Relaxed point defects in Ag4Bi2O5 (Pnna)

Each is one defect in a periodic cell, named by the atoms that it adds and removes. Nearby atoms may have rearranged, and its site needn't be the most stable one. Unless it was free, the lattice is the bulk crystal's, which may come from another functional.

O in place of one Bi atom (Ag32Bi15O41, charge -3), loosely relaxed in r2SCAN:
88
Lattice="0 5.8357 -8.7299 0 -5.8357 -8.7299 -14.2857 0 0" pbc="T T T"
Ag -10.751 0.069 -16.848
Ag -6.026 -0.015 -16.309
Ag -1.148 0.144 -16.262
O -0.68 -0.328 -14.285
O -6.538 0.294 -14.289
Bi -12.742 -0.03 -13.97
O -12.606 -2.148 -13.945
Bi -8.784 0.031 -13.937
O -8.789 2.136 -13.767
O -3.626 -0.001 -13.689
O -10.726 -0.042 -12.627
Ag -3.487 2.895 -12.604
Ag -3.565 -2.978 -12.535
O -1.534 2.122 -12.515
O -5.476 -2.143 -12.414
Bi -5.579 -0.029 -12.422
Bi -1.598 0.008 -12.392
O -7.801 -0.419 -12.106
Ag -13.178 -2.838 -12.013
O -13.689 -0.049 -12.037
Ag -8.267 -3.006 -11.88
Ag -8.299 2.79 -11.793
Ag -13.096 3.027 -11.713
Ag -10.719 -1.461 -10.959
Ag -10.781 1.409 -10.925
Ag -10.695 4.343 -10.762
O -13.686 -3.383 -10.113
Ag -8.271 0.036 -10.118
Ag -13.212 -0.037 -10.026
O -7.723 -2.529 -9.897
O -7.748 3.239 -9.818
O -13.614 2.672 -9.742
Bi -1.375 -2.898 -9.608
O -1.663 0.834 -9.572
O -1.663 -5.045 -9.488
Bi -5.516 -2.899 -9.493
O -5.486 -0.766 -9.514
Bi -5.513 2.919 -9.499
O -5.488 5.036 -9.513
O -10.525 -2.913 -9.42
Ag -3.56 0.01 -9.36
Bi -1.522 2.931 -9.444
O -10.654 2.811 -9.197
O -3.679 -2.913 -8.227
O -3.558 2.926 -8.212
Bi -8.802 -2.882 -8.098
O -8.564 0.722 -8.131
O -8.799 -5.019 -7.99
O -13.161 0.347 -7.968
Bi -8.698 2.822 -7.968
Ag -10.462 -0.064 -7.82
Bi -12.66 2.879 -7.838
O -12.619 5.069 -7.759
O -6.532 -3.242 -7.66
O -0.763 -2.413 -7.706
O -6.441 2.597 -7.616
Ag -6.037 -0.089 -7.523
Ag -1.211 -0.083 -7.539
O -0.627 3.116 -7.537
O -12.336 -0.646 -7.258
Ag -3.621 -4.366 -6.608
Ag -3.564 -1.482 -6.609
Ag -3.605 1.415 -6.6
Ag -3.527 4.375 -6.579
Ag -1.071 -3.043 -5.782
Ag -6.01 -2.882 -5.645
Ag -1.161 2.694 -5.572
Ag -5.968 2.957 -5.621
O -6.577 0.167 -5.487
O -0.736 -0.311 -5.399
O -8.781 2.028 -5.086
O -12.662 -2.211 -4.953
Bi -8.794 -0.094 -5.008
O -3.67 -0.047 -4.967
Ag -10.739 -2.941 -4.92
Bi -12.835 -0.104 -4.939
Ag -10.694 2.874 -4.948
O -5.448 -2.21 -3.652
O -10.697 -0.068 -3.691
Bi -5.544 -0.084 -3.654
O -1.665 2.023 -3.62
Bi -1.656 -0.106 -3.507
O -7.762 -0.408 -3.187
O -13.828 -0.297 -3
Ag -10.745 1.444 -2.168
Ag -8.277 0.026 -1.187
Ag -13.209 0.312 -0.887
Ag -3.587 0.049 -0.591

O in place of one Bi atom (Ag32Bi15O41, charge -5), loosely relaxed in r2SCAN:
88
Lattice="0 5.8357 -8.7299 0 -5.8357 -8.7299 -14.2857 0 0" pbc="T T T"
Ag -6.122 0.119 -16.48
O -12.899 -0.124 -16.294
Ag -1.102 0.131 -16.202
Ag -3.587 -1.432 -15.272
O -6.549 0.145 -14.349
O -0.765 -0.382 -14.146
O -12.71 -2.25 -13.952
Bi -8.776 -0.025 -14.045
Bi -12.82 -0.091 -13.94
O -8.807 2.048 -13.771
O -3.677 0.044 -13.696
O -10.738 -0.162 -12.654
Ag -3.487 2.902 -12.589
Ag -3.519 -2.944 -12.486
Bi -5.644 -0.007 -12.452
O -1.541 2.122 -12.464
O -5.432 -2.12 -12.374
Bi -1.644 0.011 -12.24
O -7.822 -0.423 -12.116
Ag -8.198 -3.064 -11.99
Ag -13.128 -2.952 -11.936
O -13.786 -0.143 -11.838
Ag -8.316 2.643 -11.814
Ag -13.188 2.957 -11.785
Ag -10.677 -1.609 -11.062
Ag -10.784 1.279 -10.986
Ag -10.691 4.197 -10.921
O -7.633 -2.682 -9.983
Ag -8.328 -0.154 -10.049
O -13.585 -3.371 -9.944
O -7.757 3.091 -9.852
Ag -13.222 0.163 -9.83
O -13.745 2.919 -9.817
O -10.474 -3.16 -9.636
O -1.702 0.919 -9.61
O -5.43 4.953 -9.597
O -1.629 -5.03 -9.457
Bi -5.502 -2.878 -9.503
Bi -1.301 -2.888 -9.543
O -5.507 -0.738 -9.411
Bi -5.557 2.845 -9.44
Bi -1.642 3.024 -9.413
Ag -3.565 0.025 -9.274
O -10.697 2.741 -9.318
Ag -10.889 -0.325 -8.343
O -3.548 -2.839 -8.195
Bi -8.945 -3.031 -8.091
O -8.718 0.612 -8.073
O -3.607 2.885 -8.104
Bi -8.789 2.684 -8.014
Bi -12.7 3.04 -7.952
O -8.859 -5.17 -7.868
O -12.841 0.876 -7.823
Ag -12.253 -3.71 -7.714
Ag -1.031 -0.038 -7.666
O -6.387 -3.319 -7.646
O -0.605 -2.353 -7.644
O -6.514 2.626 -7.575
O -0.682 3.16 -7.547
Ag -5.982 -0.125 -7.412
O -10.817 -2.118 -7.027
Ag -3.586 -4.345 -6.622
Ag -3.411 -1.45 -6.54
Ag -3.545 1.415 -6.464
Ag -1.026 -3.099 -5.758
Ag -5.951 -2.823 -5.686
Ag -5.992 2.914 -5.558
O -0.618 0.01 -5.495
Ag -1.14 2.826 -5.518
O -6.449 0.292 -5.407
Bi -12.698 -0.293 -5.234
O -8.863 1.935 -5.17
O -13.019 -2.372 -5.059
Bi -8.694 -0.191 -5.106
Ag -10.781 2.77 -5.003
Ag -10.915 -3.124 -4.926
O -3.529 -0.053 -4.834
O -10.63 -0.283 -3.898
O -5.464 -2.218 -3.682
Bi -1.437 -0.023 -3.553
Bi -5.537 -0.101 -3.522
O -1.604 2.09 -3.533
O -7.756 -0.34 -3.169
O -13.516 0.041 -3.228
Ag -10.654 1.233 -2.387
Ag -8.396 -0.059 -1.104
Ag -12.993 0.125 -1.052
Ag -3.557 0.043 -0.552

O in place of one Bi atom (Ag32Bi15O41, charge +2, atomic moments summing to 1 μB), loosely relaxed in r2SCAN:
88
Lattice="0 5.8357 -8.7299 0 -5.8357 -8.7299 -14.2857 0 0" pbc="T T T"
Ag -10.728 -0.027 -16.915
Ag -5.996 -0.012 -16.31
Ag -1.094 0.21 -16.182
O -0.683 -0.5 -14.268
O -6.515 0.394 -14.305
Bi -8.735 0.109 -13.978
Bi -12.71 -0.157 -13.899
O -8.811 2.21 -13.789
O -3.586 0.006 -13.685
O -12.72 -2.271 -13.585
O -10.728 -0.035 -12.614
Ag -3.585 2.893 -12.564
Ag -3.562 -2.831 -12.547
O -5.512 -2.096 -12.389
Bi -5.587 0.028 -12.422
Bi -1.627 -0.014 -12.421
O -1.655 2.103 -12.412
O -7.794 -0.336 -12.096
O -13.695 0.37 -12.101
Ag -8.227 -2.959 -12.042
Ag -8.275 2.82 -11.804
Ag -13.178 2.941 -11.715
Ag -12.996 -2.864 -11.488
Ag -10.545 -1.497 -11.082
Ag -10.758 1.387 -10.942
Ag -10.662 4.281 -10.849
Ag -13.209 -0.153 -10.133
Ag -8.247 0.074 -10.089
O -7.748 -2.644 -10.007
O -13.663 2.324 -9.79
O -7.77 3.234 -9.804
O -10.497 -2.955 -9.592
Bi -5.587 -2.831 -9.595
Bi -1.608 2.79 -9.463
Bi -5.54 2.91 -9.46
O -5.405 5.032 -9.492
O -13.472 -2.988 -9.363
O -5.589 -0.708 -9.437
O -1.594 -4.824 -9.336
Bi -1.791 -2.698 -9.288
Ag -3.651 0.023 -9.226
O -1.67 0.677 -9.221
O -10.727 2.758 -9.241
Ag -10.698 -0.226 -8.397
O -12.698 -2.536 -8.335
O -12.665 -1.082 -8.282
O -3.674 -2.867 -8.202
O -3.564 2.888 -8.177
Bi -8.782 -2.925 -8.143
O -8.779 0.638 -8.08
O -12.612 4.92 -8.061
O -8.822 -5.042 -7.966
Bi -12.647 2.81 -7.99
Bi -8.726 2.759 -7.936
O -6.567 -3.201 -7.733
O -0.601 3.233 -7.654
O -6.491 2.509 -7.595
O -1.061 -2.036 -7.453
Ag -6.022 -0.109 -7.414
Ag -1.145 0.216 -7.223
Ag -3.627 -4.338 -6.564
Ag -3.553 4.393 -6.593
Ag -3.65 1.487 -6.47
Ag -3.562 -1.416 -6.449
Ag -6.047 -2.8 -5.737
Ag -1.107 2.821 -5.706
Ag -1.139 -2.957 -5.607
Ag -6.024 2.978 -5.597
O -6.478 0.335 -5.419
O -0.591 -0.244 -5.298
O -8.843 2.056 -5.219
Bi -8.681 -0.073 -5.097
Bi -12.642 -0.037 -4.99
Ag -10.776 -2.923 -4.881
O -12.704 -2.127 -4.863
Ag -10.769 2.816 -4.913
O -3.517 0.077 -4.787
O -10.664 -0.094 -3.792
O -5.524 -2.171 -3.744
O -1.588 2.319 -3.703
Bi -5.532 -0.06 -3.538
Bi -1.585 0.215 -3.479
O -7.764 -0.277 -3.194
O -13.569 0.586 -3.145
Ag -10.549 1.384 -2.288
Ag -13.1 -0.136 -1.236
Ag -8.256 -0.062 -1.144
Ag -3.489 0.051 -0.519

O in place of one Bi atom (Ag32Bi15O41, charge -2, atomic moments summing to 0.9 μB), loosely relaxed in r2SCAN:
88
Lattice="0 5.8357 -8.7299 0 -5.8357 -8.7299 -14.2857 0 0" pbc="T T T"
Ag -10.801 0.102 -16.865
Ag -5.999 -0.057 -16.252
Ag -1.051 0.131 -16.098
Ag -3.529 -1.489 -15.222
Ag -3.617 1.392 -15.195
O -6.527 0.245 -14.226
O -0.6 -0.391 -14.107
O -12.481 -2.014 -13.998
Bi -8.763 0.027 -13.863
Bi -12.678 0.09 -13.773
O -8.793 2.138 -13.741
O -3.592 -0.069 -13.561
Ag -3.622 -2.971 -12.487
O -10.729 -0.022 -12.507
O -1.574 2.142 -12.46
Ag -3.528 2.867 -12.54
O -5.543 -2.162 -12.337
Bi -5.575 -0.045 -12.346
Bi -1.506 0.029 -12.227
O -7.803 -0.341 -12.002
Ag -8.248 -2.965 -11.887
O -13.619 0.339 -11.882
Ag -8.254 2.792 -11.779
Ag -13.142 2.999 -11.693
Ag -10.763 -1.538 -10.902
Ag -10.716 1.403 -10.838
Ag -10.637 4.31 -10.846
O -14.063 -2.43 -10.557
Ag -8.318 -0.048 -9.975
O -7.735 -2.569 -9.861
O -13.032 -1.879 -9.777
O -7.689 3.198 -9.796
Ag -13.261 0.244 -9.709
O -13.608 2.551 -9.702
O -1.674 0.842 -9.523
Bi -5.477 2.889 -9.455
O -1.523 -5.045 -9.354
O -10.511 -3.102 -9.436
Bi -5.58 -2.94 -9.447
Bi -1.771 -2.911 -9.438
O -5.486 -0.814 -9.409
Bi -1.537 2.947 -9.388
O -5.385 5.01 -9.449
Ag -3.573 0.003 -9.278
O -10.61 2.855 -9.191
Bi -8.847 -2.954 -8.072
O -3.704 -3.002 -8.092
O -3.514 2.9 -8.147
Ag -10.764 0.203 -7.979
O -8.693 0.676 -7.994
O -12.736 5.196 -8.024
O -8.813 -5.091 -7.933
Bi -8.668 2.804 -7.936
Bi -12.659 3.019 -7.776
O -0.795 -2.438 -7.708
O -6.573 -3.31 -7.615
Ag -1.13 -0.081 -7.566
O -12.795 0.406 -7.557
O -6.408 2.515 -7.59
O -0.616 3.199 -7.504
Ag -5.985 -0.118 -7.435
Ag -3.54 -1.515 -6.504
Ag -3.553 1.393 -6.526
Ag -1.081 -3.068 -5.748
Ag -6.042 -2.88 -5.628
Ag -5.979 2.912 -5.571
O -0.661 -0.353 -5.455
Ag -1.193 2.81 -5.537
O -6.445 0.281 -5.416
Bi -12.737 -0.214 -5.228
Bi -8.697 -0.08 -5.057
O -8.728 2.04 -5.108
O -12.743 -2.334 -4.976
Ag -10.761 -2.98 -4.883
O -3.543 -0.061 -4.864
Ag -10.62 2.928 -4.942
O -10.613 -0.114 -3.821
O -5.477 -2.215 -3.651
Ag -13.238 2.473 -3.721
Bi -5.518 -0.093 -3.55
Bi -1.601 -0.067 -3.586
O -1.714 2.045 -3.613
O -7.721 -0.351 -3.174
O -13.672 0.342 -3.226
Ag -10.651 1.357 -2.272
Ag -13.149 -0.105 -1.269
Ag -8.266 -0.024 -1.146
Ag -3.452 -0.033 -0.503

O in place of one Bi atom (Ag32Bi15O41, charge -4, atomic moments summing to 0.9 μB), loosely relaxed in r2SCAN:
88
Lattice="0 5.8357 -8.7299 0 -5.8357 -8.7299 -14.2857 0 0" pbc="T T T"
Ag -6.054 0.028 -16.356
Ag -1.038 0.066 -16.179
Ag -3.537 1.437 -15.291
Ag -3.574 -1.477 -15.244
O -6.553 0.215 -14.285
O -0.737 -0.47 -14.147
O -12.625 -2.226 -13.986
Bi -8.787 -0.052 -14.004
Bi -12.794 -0.11 -13.876
O -8.884 2.039 -13.807
O -3.661 -0.021 -13.633
O -10.769 -0.153 -12.643
Ag -3.452 2.888 -12.575
Ag -3.557 -3.012 -12.459
O -1.532 2.069 -12.508
Bi -5.624 -0.055 -12.401
O -5.473 -2.173 -12.333
Bi -1.617 -0.027 -12.256
Ag -13.159 -3.222 -12.107
O -7.843 -0.459 -12.096
Ag -8.256 -3.056 -11.889
O -13.711 -0.144 -11.885
Ag -8.319 2.71 -11.872
Ag -13.234 3.083 -11.679
Ag -10.745 -1.577 -11.018
Ag -10.826 1.365 -11.005
Ag -10.67 4.279 -10.966
Ag -8.339 -0.031 -10.087
O -13.618 -3.32 -10.014
O -7.736 -2.713 -9.858
O -7.725 3.133 -9.903
Ag -13.224 0.062 -9.817
O -13.717 2.7 -9.738
O -1.73 0.837 -9.623
O -10.611 -3.081 -9.472
Bi -1.391 -2.948 -9.548
Bi -5.528 2.888 -9.451
O -5.418 5.004 -9.535
O -1.592 -5.064 -9.405
Bi -5.545 -2.91 -9.428
O -5.542 -0.787 -9.408
O -10.666 2.842 -9.355
Bi -1.595 2.939 -9.37
Ag -3.608 -0.004 -9.298
Ag -12.527 -2.573 -8.39
Ag -10.777 -0.073 -8.41
O -3.54 -2.911 -8.17
O -8.689 0.728 -8.127
Bi -8.783 2.822 -8.065
O -3.588 2.867 -8.099
O -8.737 -5.171 -7.952
Bi -8.858 -3.074 -8.026
Bi -12.704 3.038 -7.842
O -12.943 5.201 -7.797
O -0.423 -2.462 -7.719
O -12.957 0.507 -7.733
O -6.494 -3.221 -7.572
Ag -1.106 -0.013 -7.637
O -6.508 2.706 -7.601
O -0.678 2.99 -7.484
Ag -5.975 -0.113 -7.421
O -11.289 -1.703 -6.877
Ag -3.421 -1.49 -6.53
Ag -3.541 1.385 -6.475
Ag -0.943 -3.088 -5.77
Ag -5.944 -2.845 -5.604
Ag -5.994 2.886 -5.56
Bi -12.599 -0.374 -5.538
O -0.617 -0.288 -5.539
Ag -1.163 2.795 -5.45
O -6.398 0.337 -5.42
Bi -8.67 -0.116 -5.09
O -8.768 2.007 -5.125
Ag -10.936 -3.101 -4.956
O -13.014 -2.434 -4.957
Ag -10.705 2.796 -4.986
O -3.521 -0.087 -4.854
O -10.546 -0.165 -3.889
O -5.406 -2.206 -3.635
Bi -5.453 -0.079 -3.557
Bi -1.325 -0.093 -3.566
O -1.635 2.031 -3.489
O -7.685 -0.338 -3.205
O -13.527 0.244 -3.209
Ag -10.701 1.305 -2.313
Ag -8.327 -0.026 -1.191
Ag -13.068 -0.002 -1.103
Ag -3.516 0.006 -0.539

Ag in place of one O atom (Ag33Bi16O39, charge +1), loosely relaxed in r2SCAN:
88
Lattice="0 5.8357 -8.7299 0 -5.8357 -8.7299 -14.2857 0 0" pbc="T T T"
Ag -10.641 -0.037 -16.825
Ag -1.161 -0.03 -16.277
Ag -6.055 -0.148 -16.199
Ag -3.727 1.346 -15.301
O -0.604 -0.347 -14.237
O -6.49 0.352 -14.204
O -12.505 -2.126 -13.917
Bi -12.678 0.017 -13.887
O -8.859 2.22 -13.899
Bi -8.719 0.099 -13.838
O -3.571 -0.09 -13.652
O -10.7 0.053 -12.569
Ag -3.644 -2.97 -12.538
Ag -3.557 2.858 -12.516
O -5.579 -2.175 -12.4
Bi -1.586 -0.08 -12.372
O -1.641 2.038 -12.448
Bi -5.55 -0.054 -12.331
Ag -13.117 -2.695 -11.98
O -13.65 0.233 -11.975
Ag -13.119 2.739 -11.993
O -7.774 -0.193 -11.948
Ag -8.345 2.913 -11.92
Ag -8.198 -2.936 -11.786
Ag -10.629 -1.4 -10.948
Ag -10.738 1.458 -10.887
Ag -10.702 4.375 -10.853
Ag -10.605 -4.326 -10.812
O -13.761 -2.96 -10.032
Ag -13.153 -0.088 -9.936
Ag -8.293 0.058 -9.906
O -13.687 2.878 -9.903
O -7.819 3.168 -9.887
O -7.774 -2.501 -9.772
O -1.662 -5.097 -9.524
Bi -1.69 -2.974 -9.501
O -5.415 -0.792 -9.475
Bi -5.587 2.892 -9.525
Bi -1.621 2.882 -9.506
Bi -5.577 -2.904 -9.447
O -1.536 0.754 -9.442
O -5.536 5.012 -9.435
O -10.68 -2.826 -9.297
Ag -3.472 -0.041 -9.296
O -10.743 2.905 -9.253
Bi -12.657 -3.037 -8.253
O -3.616 -2.983 -8.151
O -3.604 2.848 -8.216
Ag -10.79 -0.045 -8.063
O -8.737 -5.029 -8.007
O -12.692 -0.909 -7.977
Bi -12.741 2.928 -8.01
Bi -8.747 2.875 -8
Bi -8.698 -2.909 -7.881
O -8.866 0.758 -7.935
O -12.579 5.047 -7.856
O -6.538 2.53 -7.652
O -6.51 -3.173 -7.552
O -0.64 -2.777 -7.649
O -0.683 3.247 -7.627
Ag -5.956 -0.069 -7.519
Ag -1.039 0.13 -7.447
Ag -3.596 1.403 -6.562
Ag -3.572 4.297 -6.572
Ag -3.515 -1.515 -6.538
Ag -1.287 -3.343 -5.757
Ag -6.036 2.962 -5.655
Ag -13.267 -1.892 -5.629
Ag -1.183 2.836 -5.613
Ag -5.995 -2.873 -5.53
O -6.445 0.257 -5.487
O -0.437 -0.073 -5.434
Bi -8.631 0.058 -5.102
O -8.645 2.177 -5.03
Ag -10.543 3.036 -4.964
Ag -10.919 -2.895 -4.855
O -3.503 -0.059 -4.917
Bi -12.488 0.538 -4.735
O -10.606 0.075 -3.677
O -5.462 -2.162 -3.568
Bi -5.49 -0.046 -3.599
Bi -1.554 0.02 -3.598
O -1.686 2.133 -3.631
O -7.699 -0.297 -3.224
O -13.643 0.334 -3.021
Ag -8.205 0.075 -1.22
Ag -13.129 -0.055 -1.051
Ag -3.595 -0.049 -0.587

Ag in place of one O atom (Ag33Bi16O39, charge +3), loosely relaxed in r2SCAN:
88
Lattice="0 5.8357 -8.7299 0 -5.8357 -8.7299 -14.2857 0 0" pbc="T T T"
Ag -10.612 -0.07 -17.022
Ag -5.953 -0.053 -16.196
Ag -1.111 0.235 -16.098
Ag -3.513 -1.43 -15.288
Bi -12.513 -0.2 -14.462
O -6.466 0.344 -14.2
O -0.391 -0.128 -14.08
Bi -8.649 0.029 -13.969
O -8.793 2.131 -13.87
O -3.466 0.01 -13.614
O -10.845 -0.07 -12.722
Ag -3.571 -2.889 -12.535
Ag -3.515 2.965 -12.506
O -5.519 -2.16 -12.381
Bi -1.712 0.037 -12.403
O -1.591 2.125 -12.385
Bi -5.644 -0.064 -12.238
Ag -13.247 -2.774 -12.081
O -7.822 -0.364 -12.031
Ag -8.231 2.878 -11.921
Ag -8.261 -3.08 -11.846
Ag -13.158 2.882 -11.777
Ag -12.928 -0.02 -11.511
Ag -10.602 -1.528 -11.058
Ag -10.592 1.441 -10.986
Ag -10.648 4.339 -10.962
O -13.765 -2.421 -10.051
Ag -8.274 0.033 -10.024
O -7.82 -2.595 -9.854
O -13.701 2.321 -9.873
O -7.755 3.248 -9.891
O -5.566 -0.762 -9.564
Bi -1.75 -2.804 -9.451
Bi -5.546 3.007 -9.531
O -1.569 -4.93 -9.371
O -10.762 -2.953 -9.425
Bi -5.616 -2.893 -9.449
Bi -1.666 2.911 -9.418
O -5.442 5.121 -9.427
Ag -3.647 0.007 -9.262
O -1.706 0.781 -9.26
O -10.72 2.907 -9.311
Ag -13.797 0.084 -9.018
Bi -12.746 -2.962 -8.254
Ag -10.592 -0.079 -8.154
O -3.548 2.933 -8.17
O -3.653 -2.84 -8.127
O -8.696 0.775 -8.079
O -8.714 -5.082 -8.039
Bi -8.769 -2.955 -7.984
Bi -12.634 2.785 -8.03
Bi -8.684 2.888 -8.012
O -12.566 4.968 -8.007
O -0.659 -2.518 -7.683
O -12.412 -0.956 -7.723
O -0.558 3.307 -7.66
O -6.581 -3.098 -7.561
Ag -6.064 -0.014 -7.564
O -6.484 2.658 -7.636
Ag -1.464 0.138 -7.158
Ag -3.628 -4.317 -6.506
Ag -3.776 1.514 -6.478
Ag -3.693 -1.428 -6.445
Ag -1.126 -2.944 -5.655
Ag -1.141 2.807 -5.713
Ag -6.049 3.034 -5.622
Ag -6.048 -2.86 -5.519
O -6.493 0.269 -5.505
O -12.612 3.56 -5.4
O -0.692 -0.457 -5.312
Bi -8.705 -0.028 -5.172
Bi -12.729 -0.151 -5.089
O -8.736 2.093 -5.086
Ag -10.752 -3.003 -4.958
O -12.705 -2.275 -4.959
Ag -10.68 2.815 -5.046
O -3.596 0.054 -4.824
O -10.729 -0.073 -3.875
O -1.607 2.233 -3.72
O -5.453 -2.124 -3.566
Bi -5.574 0.004 -3.598
Bi -1.604 0.12 -3.494
O -7.802 -0.415 -3.293
O -13.641 0.405 -3.184
Ag -10.772 1.401 -2.282
Ag -8.248 0.069 -1.299
Ag -13.134 -0.161 -1.245
Ag -3.501 0.061 -0.513

Ag in place of one O atom (Ag33Bi16O39, charge -1), loosely relaxed in r2SCAN:
88
Lattice="0 5.8357 -8.7299 0 -5.8357 -8.7299 -14.2857 0 0" pbc="T T T"
Ag -10.663 -0.006 -16.844
Ag -1.267 -0.013 -16.374
Ag -5.912 -0.022 -16.338
O -0.937 -0.506 -14.327
Bi -13.074 0.002 -14.253
O -6.265 0.465 -14.3
Bi -8.426 0.169 -14.144
O -12.764 -2.094 -13.903
O -3.595 -0.006 -13.718
Ag -10.799 2.212 -13.448
Ag -3.53 -2.921 -12.574
Ag -10.783 -0.36 -12.524
Ag -3.646 2.953 -12.543
O -5.456 -2.112 -12.401
Bi -5.471 0.012 -12.352
Bi -1.693 -0.029 -12.379
O -1.749 2.102 -12.368
O -13.804 0.3 -12.211
O -7.65 -0.2 -12.108
Ag -8.518 -2.666 -11.897
Ag -13.053 2.832 -11.926
Ag -8.305 2.824 -11.932
Ag -13.006 -2.668 -11.756
Ag -10.663 4.345 -10.891
Ag -10.72 -4.439 -10.791
Ag -10.677 1.434 -10.641
Ag -10.694 -1.651 -10.299
Ag -13.07 -0.079 -10.154
Ag -8.326 -0.044 -10.016
O -13.625 2.535 -9.892
O -7.807 3.134 -9.892
O -13.639 -3.165 -9.766
O -7.813 -2.652 -9.829
O -1.658 -5.017 -9.585
Bi -1.573 2.83 -9.575
Bi -5.564 2.911 -9.568
O -5.513 5.033 -9.571
Bi -5.594 -2.854 -9.547
Bi -1.575 -2.893 -9.507
O -5.555 -0.737 -9.424
O -1.636 0.716 -9.447
Ag -3.596 -0.002 -9.283
O -10.718 3.059 -9.116
O -10.713 -3.338 -8.842
O -3.573 -2.9 -8.263
O -3.573 2.901 -8.293
O -12.679 -0.749 -7.993
Ag -10.725 0.031 -8.013
O -8.76 0.771 -7.957
Bi -12.716 2.888 -7.999
Bi -8.678 2.882 -7.943
O -12.646 5.015 -7.943
O -8.641 -5.092 -7.815
Bi -12.793 -2.861 -7.788
Bi -8.662 -2.944 -7.845
O -6.447 2.621 -7.656
O -0.662 3.242 -7.702
O -6.421 -3.251 -7.645
O -0.74 -2.564 -7.578
Ag -1.1 0.072 -7.458
Ag -6.044 -0.049 -7.442
Ag -3.606 -4.351 -6.608
Ag -3.554 -1.447 -6.585
Ag -3.592 1.455 -6.6
Ag -3.561 4.354 -6.628
Ag -1.139 2.786 -5.692
Ag -1.206 -2.954 -5.562
Ag -5.991 -2.772 -5.626
Ag -5.98 2.997 -5.63
O -0.594 -0.346 -5.452
O -6.498 0.456 -5.444
O -8.478 -3.53 -5.311
O -12.518 -2.153 -5.15
O -8.897 2.191 -5.135
Bi -12.639 -0.056 -5.05
Bi -8.725 0.075 -5.03
Ag -10.836 2.95 -5.028
O -3.563 0.012 -4.925
O -10.675 -0.008 -3.766
O -1.59 2.144 -3.689
O -5.557 -2.052 -3.637
Bi -1.562 0.028 -3.597
Bi -5.528 0.066 -3.588
O -7.737 -0.067 -3.16
O -13.637 0.206 -3.184
Ag -13.137 -0.056 -1.162
Ag -8.229 0.036 -1.107
Ag -3.587 0.018 -0.682

Ag in place of one O atom (Ag33Bi16O39, charge -3), loosely relaxed in r2SCAN:
88
Lattice="0 5.8357 -8.7299 0 -5.8357 -8.7299 -14.2857 0 0" pbc="T T T"
Ag -5.879 0.052 -16.451
Ag -1.159 0.041 -16.401
O -6.154 0.429 -14.37
O -0.762 -0.304 -14.334
Bi -12.847 -0.115 -14.212
Bi -8.358 0.188 -14.174
O -12.917 -2.26 -14.06
O -3.467 0.068 -13.725
Ag -10.555 -2.179 -13.364
Ag -3.539 2.951 -12.566
Ag -3.576 -2.845 -12.521
Bi -1.536 0.039 -12.372
Bi -5.369 0.225 -12.389
O -5.477 -1.912 -12.322
O -1.605 2.162 -12.341
O -13.644 0.257 -12.154
Ag -10.625 0.298 -12.183
O -7.559 0.507 -12.151
Ag -8.34 -3.126 -11.856
Ag -13.141 -2.764 -11.942
Ag -12.74 2.5 -11.787
Ag -8.481 2.739 -11.7
Ag -10.736 -1.812 -10.579
Ag -8.527 -0.163 -10.202
Ag -12.817 -0.008 -10.059
Ag -10.575 1.906 -10.087
O -7.747 -2.557 -9.968
O -13.699 -2.81 -9.895
O -13.664 2.783 -9.767
O -1.643 -4.968 -9.599
Bi -5.559 -2.797 -9.626
Bi -1.614 -2.834 -9.588
Bi -1.565 2.908 -9.557
O -5.464 4.959 -9.622
O -5.531 -0.682 -9.484
O -1.616 0.778 -9.506
Bi -5.591 2.828 -9.452
O -7.783 3.079 -9.548
Ag -3.574 0.049 -9.321
O -10.78 -3.502 -9.032
Ag -10.552 -0.187 -8.354
Ag -10.647 5.498 -8.404
O -3.604 -2.839 -8.267
O -3.581 2.934 -8.259
O -10.67 3.11 -8.18
O -8.617 -5.206 -8.006
Bi -8.742 -3.069 -7.993
O -6.462 -3.272 -7.765
Bi -12.853 -2.821 -7.839
O -12.69 -0.727 -7.809
O -12.821 4.979 -7.838
Bi -12.862 2.828 -7.691
O -0.781 -2.582 -7.64
O -0.843 3.27 -7.595
Ag -6.1 -0.078 -7.492
Ag -1.178 0.092 -7.517
O -8.686 0.742 -7.508
O -6.231 2.477 -7.453
Bi -8.544 2.846 -7.486
Ag -3.535 -4.307 -6.645
Ag -3.585 -1.394 -6.583
Ag -3.656 1.492 -6.569
Ag -3.499 4.424 -6.635
Ag -6.002 -2.772 -5.754
O -8.635 -3.569 -5.691
Ag -1.151 -2.916 -5.578
Ag -1.237 2.841 -5.576
O -0.802 -0.338 -5.491
O -6.606 0.217 -5.463
Ag -5.885 3.094 -5.5
O -12.687 -2.229 -5.366
Bi -12.815 -0.131 -5.193
Bi -8.847 -0.013 -5.219
O -8.853 2.103 -5.05
O -3.674 0.049 -4.905
Ag -10.636 -3.096 -4.735
O -10.856 0.206 -4.002
O -5.508 -2.206 -3.73
Bi -5.69 -0.103 -3.59
Bi -1.672 -0.005 -3.58
O -1.657 2.13 -3.595
O -7.87 -0.507 -3.259
O -13.76 -0.035 -3.219
Ag -10.73 -1.489 -2.477
Ag -10.901 1.277 -2.164
Ag -13.169 -0.385 -1.218
Ag -8.297 -0.145 -1.242
Ag -3.553 -0.01 -0.688
